Relaxed structures: Fm-3m ZrC(100) on P21/c La2SiO5(10-1)

13 cells of ZrC(100) on 2 of La2SiO5(10-1), with [01-3] along [010]; the film is strained by +4.4% and −3.4% in the plane and −0.1% along its normal. The learned potential PET-MAD placed the film on the substrate, for up to three pairs of terminations. DFT then relaxed up to 6 Å on each side of the interface, with the rest of the substrate held and the rest of the film rigid, and the same atoms of each slab alone.

The interface (65 C, 48 La, 120 O, 24 Si and 65 Zr atoms), relaxed in r2SCAN+rVV10:
322
Lattice="7.5015 0 0 0 19.363 0 0 0 43.2" pbc="T T F"
O 0.63 5.784 6.913
O 0.63 15.466 6.913
O 3.933 2.327 7.188
O 3.933 12.009 7.188
O 2.765 9.475 7.34
O 2.765 19.157 7.34
O 5.666 4.455 7.465
O 5.666 14.136 7.465
O 6.577 9.468 7.567
O 6.577 19.149 7.567
La 2.704 4.431 7.754
La 0.912 8.067 7.834
La 2.704 14.112 7.754
La 0.912 17.749 7.834
Si 3.107 1.221 8.047
Si 6.987 5.23 7.954
Si 3.107 10.903 8.047
Si 6.987 14.911 7.954
La 6.189 2.09 8.23
La 4.736 8.185 8.248
La 6.189 11.771 8.23
La 4.736 17.867 8.248
O 2.886 6.65 8.534
O 2.886 16.331 8.534
O 1.835 1.996 8.649
O 1.835 11.678 8.649
O 6.573 6.587 8.805
O 6.573 16.269 8.805
O 0.354 4.16 8.86
O 0.354 13.842 8.86
O 4.261 0.769 9.166
O 4.261 10.451 9.166
O 3.221 4.271 10.035
O 3.221 13.953 10.035
O 7.186 0.875 10.335
O 0.989 8.155 10.334
O 7.186 10.556 10.335
O 0.989 17.836 10.334
O 5.615 2.994 10.502
O 5.615 12.675 10.502
O 4.704 7.979 10.591
O 4.704 17.66 10.591
La 1.105 2.954 10.846
La 1.105 12.635 10.846
La 2.807 6.578 10.978
La 2.807 16.26 10.978
Si 4.332 3.73 11.127
Si 4.332 13.412 11.127
Si 0.565 9.488 11.199
Si 0.565 19.169 11.199
La 6.574 6.623 11.337
La 6.574 16.304 11.337
La 4.902 0.577 11.469
La 4.902 10.259 11.469
O 0.968 5.253 11.745
O 0.968 14.934 11.745
O 1.84 0.545 11.83
O 1.84 10.227 11.83
O 3.47 2.673 12.029
O 4.744 5.077 11.959
O 3.47 12.355 12.029
O 4.744 14.759 11.959
O 6.971 8.917 12.288
O 6.971 18.598 12.288
O 0.531 2.815 13.225
O 0.531 12.496 13.225
O 4.032 9.059 13.484
O 4.032 18.74 13.484
O 2.757 6.654 13.554
O 2.757 16.336 13.554
O 5.646 1.493 13.689
O 5.646 11.175 13.689
O 6.553 6.493 13.771
O 6.553 16.174 13.771
La 2.596 1.499 14.059
La 2.596 11.18 14.059
La 0.935 5.102 14.172
La 0.935 14.784 14.172
Si 6.917 2.261 14.305
Si 6.917 11.942 14.305
Si 3.166 8.004 14.392
Si 3.166 17.686 14.392
La 4.686 5.163 14.525
La 4.686 14.844 14.525
La 6.347 8.767 14.638
La 6.347 18.448 14.638
O 2.802 3.772 14.926
O 2.802 13.454 14.926
O 1.895 8.772 15.008
O 1.895 18.454 15.008
O 6.508 3.611 15.144
O 6.508 13.292 15.144
O 0.281 1.207 15.213
O 0.281 10.888 15.213
O 4.281 7.45 15.473
O 4.281 17.132 15.473
O 3.22 1.348 16.41
O 3.22 11.03 16.41
O 0.994 5.188 16.738
O 7.221 7.592 16.669
O 0.994 14.87 16.738
O 7.221 17.274 16.669
O 5.607 0.027 16.874
O 5.607 9.708 16.874
O 4.699 5.026 16.956
O 4.699 14.708 16.956
La 1.155 0.032 17.244
La 1.155 9.714 17.244
La 2.816 3.636 17.357
La 2.816 13.317 17.357
Si 4.335 0.795 17.49
Si 4.335 10.476 17.49
Si 0.585 6.538 17.576
Si 0.585 16.219 17.576
La 6.566 3.697 17.71
La 6.566 13.378 17.71
La 4.905 7.3 17.823
La 4.905 16.982 17.823
O 0.948 2.306 18.11
O 0.948 11.987 18.11
O 1.856 7.306 18.193
O 1.856 16.987 18.193
O 4.744 2.144 18.328
O 4.744 11.826 18.328
O 3.47 9.422 18.398
O 3.47 19.103 18.398
O 6.971 5.984 18.657
O 6.971 15.665 18.657
O 0.531 9.563 19.594
O 0.531 19.245 19.594
O 4.021 6.128 19.838
O 2.792 13.425 19.861
O 4.032 15.814 19.907
O 2.63 3.819 19.965
O 5.716 8.294 19.983
O 5.654 17.89 20.017
O 6.463 3.557 20.137
O 6.595 13.286 20.184
La 2.528 17.887 20.432
La 0.829 2.211 20.526
La 2.699 8.267 20.508
La 1.016 11.845 20.504
Si 6.955 9.028 20.69
Si 6.873 18.721 20.654
La 4.571 2.24 20.845
Si 3.163 5.126 20.8
Si 3.137 14.73 20.791
La 4.748 11.887 20.919
La 6.303 15.537 20.939
La 6.282 5.952 21.066
O 2.653 0.847 21.3
O 2.971 10.352 21.447
O 1.857 15.531 21.365
O 6.382 0.692 21.461
O 6.609 10.411 21.504
O 2.048 6 21.57
O 0.175 17.681 21.638
O 0.29 8.067 21.732
O 4.263 4.476 21.832
O 4.296 14.143 21.819
O 4.909 7.374 22.496
O 1.661 12.6 22.576
O 3.047 17.854 22.753
O 0.743 2.361 23.045
O 7.086 4.891 23.05
O 5.316 16.27 23.219
O 4.33 2.022 23.289
O 5.231 11.861 23.327
La 2.472 0.684 23.656
La 0.794 16.726 23.806
Si 4.045 17.107 23.827
Si 0.266 3.682 23.883
La 1.419 6.749 23.922
La 7.054 10.022 23.941
La 3.152 10.808 23.967
Si 1.369 13.227 24.041
O 0.223 14.399 23.977
La 6.186 0.782 24.101
Si 5.109 7.607 24.08
La 5.129 13.967 24.121
La 4.39 4.168 24.224
O 4.867 9.216 24.401
O 1.84 8.939 24.514
O 1.574 4.331 24.631
O 6.699 7.49 24.584
O 0.588 18.956 24.555
O 2.906 13.354 24.67
O 2.931 16.249 24.671
O 4.692 18.335 24.673
O 6.518 3.093 24.795
O 4.113 6.48 24.757
O 0.776 11.883 24.798
C 5.576 0.714 26.894
C 3.801 3.686 26.854
Zr 1.486 4.393 26.92
C 1.899 6.658 26.904
Zr 2.476 8.869 26.882
C 3.119 11.064 26.917
C 5.961 12.624 26.912
C 7.342 17.008 26.876
Zr 4.954 17.853 26.899
Zr 0.462 19.24 26.921
C 0.996 2.125 26.974
Zr 6.118 2.938 27.005
C 6.573 5.193 27.002
Zr 4.297 5.981 27.03
Zr 7.095 7.401 26.962
C 0.11 9.662 26.956
Zr 0.749 11.871 26.968
Zr 3.687 13.32 27.024
C 4.436 15.527 26.993
Zr 2.108 16.27 26.989
C 2.672 18.596 26.998
Zr 3.236 1.454 27.11
C 4.815 8.144 27.097
Zr 5.37 10.339 27.069
C 1.399 14.108 27.066
Zr 6.662 14.838 27.098
Zr 5.543 0.666 29.285
C 3.211 1.441 29.284
Zr 0.881 2.179 29.288
C 6.093 2.916 29.29
Zr 3.751 3.695 29.322
C 1.451 4.409 29.27
Zr 6.64 5.155 29.291
C 4.287 5.903 29.301
Zr 1.977 6.654 29.27
C 7.181 7.391 29.293
Zr 4.863 8.132 29.325
C 2.517 8.884 29.27
Zr 0.263 9.615 29.283
C 5.421 10.381 29.291
Zr 3.116 11.099 29.294
C 0.826 11.849 29.308
Zr 6.027 12.592 29.327
C 3.725 13.331 29.294
Zr 1.443 14.073 29.312
C 6.636 14.838 29.298
Zr 4.338 15.588 29.293
C 2.063 16.325 29.282
Zr 7.234 17.091 29.294
C 4.952 17.818 29.263
Zr 2.636 18.535 29.298
C 0.315 19.285 29.273
C 5.477 0.684 31.642
Zr 3.168 1.43 31.642
C 0.861 2.174 31.642
Zr 6.053 2.92 31.642
C 3.746 3.663 31.642
Zr 1.437 4.409 31.642
C 6.631 5.152 31.642
Zr 4.322 5.899 31.642
C 2.015 6.642 31.642
Zr 7.207 7.388 31.642
C 4.9 8.131 31.642
Zr 2.591 8.877 31.642
C 0.284 9.621 31.642
Zr 5.476 10.367 31.642
C 3.169 11.11 31.642
Zr 0.86 11.856 31.642
C 6.054 12.6 31.642
Zr 3.745 13.346 31.642
C 1.438 14.089 31.642
Zr 6.63 14.835 31.642
C 4.323 15.579 31.642
Zr 2.014 16.325 31.642
C 7.208 17.068 31.642
Zr 4.899 17.814 31.642
C 2.592 18.558 31.642
Zr 0.282 19.304 31.642
Zr 5.475 0.684 33.959
C 3.163 1.43 33.995
Zr 0.859 2.173 33.959
C 6.048 2.919 33.995
Zr 3.744 3.663 33.959
C 1.432 4.408 33.995
Zr 6.629 5.152 33.959
C 4.317 5.898 33.995
Zr 2.013 6.641 33.959
C 7.202 7.387 33.995
Zr 4.898 8.131 33.959
C 2.586 8.877 33.995
Zr 0.282 9.62 33.959
C 5.471 10.366 33.995
Zr 3.167 11.11 33.959
C 0.855 11.856 33.995
Zr 6.052 12.599 33.959
C 3.74 13.345 33.995
Zr 1.436 14.089 33.959
C 6.625 14.835 33.995
Zr 4.321 15.578 33.959
C 2.009 16.324 33.995
Zr 7.206 17.068 33.959
C 4.894 17.814 33.995
Zr 2.59 18.557 33.959
C 0.278 19.303 33.995
Zr 3.163 1.43 36.245
Zr 6.048 2.92 36.245
Zr 1.432 4.409 36.245
Zr 4.317 5.898 36.245
Zr 7.202 7.388 36.245
Zr 2.586 8.877 36.245
Zr 5.471 10.367 36.245
Zr 0.855 11.856 36.245
Zr 3.74 13.346 36.245
Zr 6.625 14.835 36.245
Zr 2.009 16.325 36.245
Zr 4.894 17.814 36.245
Zr 0.278 19.304 36.245
C 5.475 0.685 36.317
C 0.859 2.174 36.317
C 3.744 3.664 36.317
C 6.629 5.153 36.317
C 2.013 6.643 36.317
C 4.898 8.132 36.317
C 0.282 9.622 36.317
C 3.167 11.111 36.317
C 6.052 12.601 36.317
C 1.436 14.09 36.317
C 4.321 15.579 36.317
C 7.206 17.069 36.317
C 2.59 18.558 36.317

The strained slab of Fm-3m ZrC(100) alone (65 C and 65 Zr atoms), relaxed in r2SCAN+rVV10:
130
Lattice="7.5015 0 0 0 19.363 0 0 0 22.4" pbc="T T F"
C 5.489 0.675 6.549
C 0.873 2.164 6.549
C 3.758 3.654 6.549
C 6.644 5.143 6.549
C 2.027 6.633 6.549
C 4.912 8.122 6.549
C 0.296 9.612 6.549
C 3.181 11.101 6.549
C 6.066 12.591 6.549
C 1.45 14.08 6.549
C 4.335 15.569 6.549
C 7.221 17.059 6.549
C 2.604 18.548 6.549
Zr 3.18 1.42 6.59
Zr 6.065 2.91 6.59
Zr 1.448 4.399 6.59
Zr 4.334 5.889 6.59
Zr 7.219 7.378 6.59
Zr 2.603 8.868 6.59
Zr 5.488 10.357 6.59
Zr 0.871 11.847 6.59
Zr 3.757 13.336 6.59
Zr 6.642 14.825 6.59
Zr 2.026 16.315 6.59
Zr 4.911 17.804 6.59
Zr 0.294 19.294 6.59
C 3.18 1.42 8.838
C 6.065 2.91 8.838
C 1.449 4.399 8.838
C 4.334 5.888 8.838
C 7.219 7.378 8.838
C 2.603 8.867 8.838
C 5.488 10.357 8.838
C 0.872 11.846 8.838
C 3.757 13.336 8.838
C 6.642 14.825 8.838
C 2.026 16.315 8.838
C 4.911 17.804 8.838
C 0.295 19.294 8.838
Zr 5.488 0.675 8.864
Zr 0.872 2.165 8.864
Zr 3.757 3.654 8.864
Zr 6.642 5.144 8.864
Zr 2.026 6.633 8.864
Zr 4.911 8.123 8.864
Zr 0.295 9.612 8.864
Zr 3.18 11.102 8.864
Zr 6.065 12.591 8.864
Zr 1.449 14.081 8.864
Zr 4.334 15.57 8.864
Zr 7.219 17.059 8.864
Zr 2.603 18.549 8.864
C 5.489 0.674 11.201
Zr 3.18 1.421 11.202
C 0.873 2.164 11.201
Zr 6.065 2.91 11.202
C 3.758 3.653 11.201
Zr 1.448 4.399 11.202
C 6.643 5.143 11.201
Zr 4.334 5.889 11.202
C 2.027 6.632 11.201
Zr 7.219 7.378 11.202
C 4.912 8.122 11.201
Zr 2.603 8.868 11.202
C 0.295 9.611 11.201
Zr 5.488 10.357 11.202
C 3.181 11.101 11.201
Zr 0.871 11.847 11.202
C 6.066 12.59 11.201
Zr 3.757 13.336 11.202
C 1.45 14.08 11.201
Zr 6.642 14.826 11.202
C 4.335 15.569 11.201
Zr 2.026 16.315 11.202
C 7.22 17.059 11.201
Zr 4.911 17.805 11.202
C 2.604 18.548 11.201
Zr 0.294 19.294 11.202
Zr 5.487 0.674 13.518
Zr 0.871 2.163 13.518
Zr 3.756 3.653 13.518
Zr 6.641 5.143 13.518
Zr 2.025 6.632 13.518
Zr 4.91 8.121 13.518
Zr 0.294 9.611 13.518
Zr 3.179 11.1 13.518
Zr 6.064 12.59 13.518
Zr 1.448 14.079 13.518
Zr 4.333 15.569 13.518
Zr 7.218 17.058 13.518
Zr 2.602 18.548 13.518
C 3.175 1.42 13.554
C 6.06 2.91 13.554
C 1.444 4.399 13.554
C 4.329 5.888 13.554
C 7.214 7.378 13.554
C 2.598 8.867 13.554
C 5.483 10.357 13.554
C 0.867 11.846 13.554
C 3.752 13.336 13.554
C 6.637 14.825 13.554
C 2.021 16.315 13.554
C 4.906 17.804 13.554
C 0.29 19.294 13.554
Zr 3.175 1.421 15.804
Zr 6.06 2.91 15.804
Zr 1.444 4.399 15.804
Zr 4.329 5.889 15.804
Zr 7.214 7.378 15.804
Zr 2.598 8.868 15.804
Zr 5.483 10.357 15.804
Zr 0.867 11.847 15.804
Zr 3.752 13.336 15.804
Zr 6.637 14.826 15.804
Zr 2.021 16.315 15.804
Zr 4.906 17.805 15.804
Zr 0.29 19.294 15.804
C 5.487 0.675 15.876
C 0.871 2.165 15.876
C 3.756 3.654 15.876
C 6.641 5.144 15.876
C 2.025 6.633 15.876
C 4.91 8.123 15.876
C 0.294 9.612 15.876
C 3.179 11.102 15.876
C 6.064 12.591 15.876
C 1.448 14.081 15.876
C 4.333 15.57 15.876
C 7.218 17.059 15.876
C 2.602 18.549 15.876
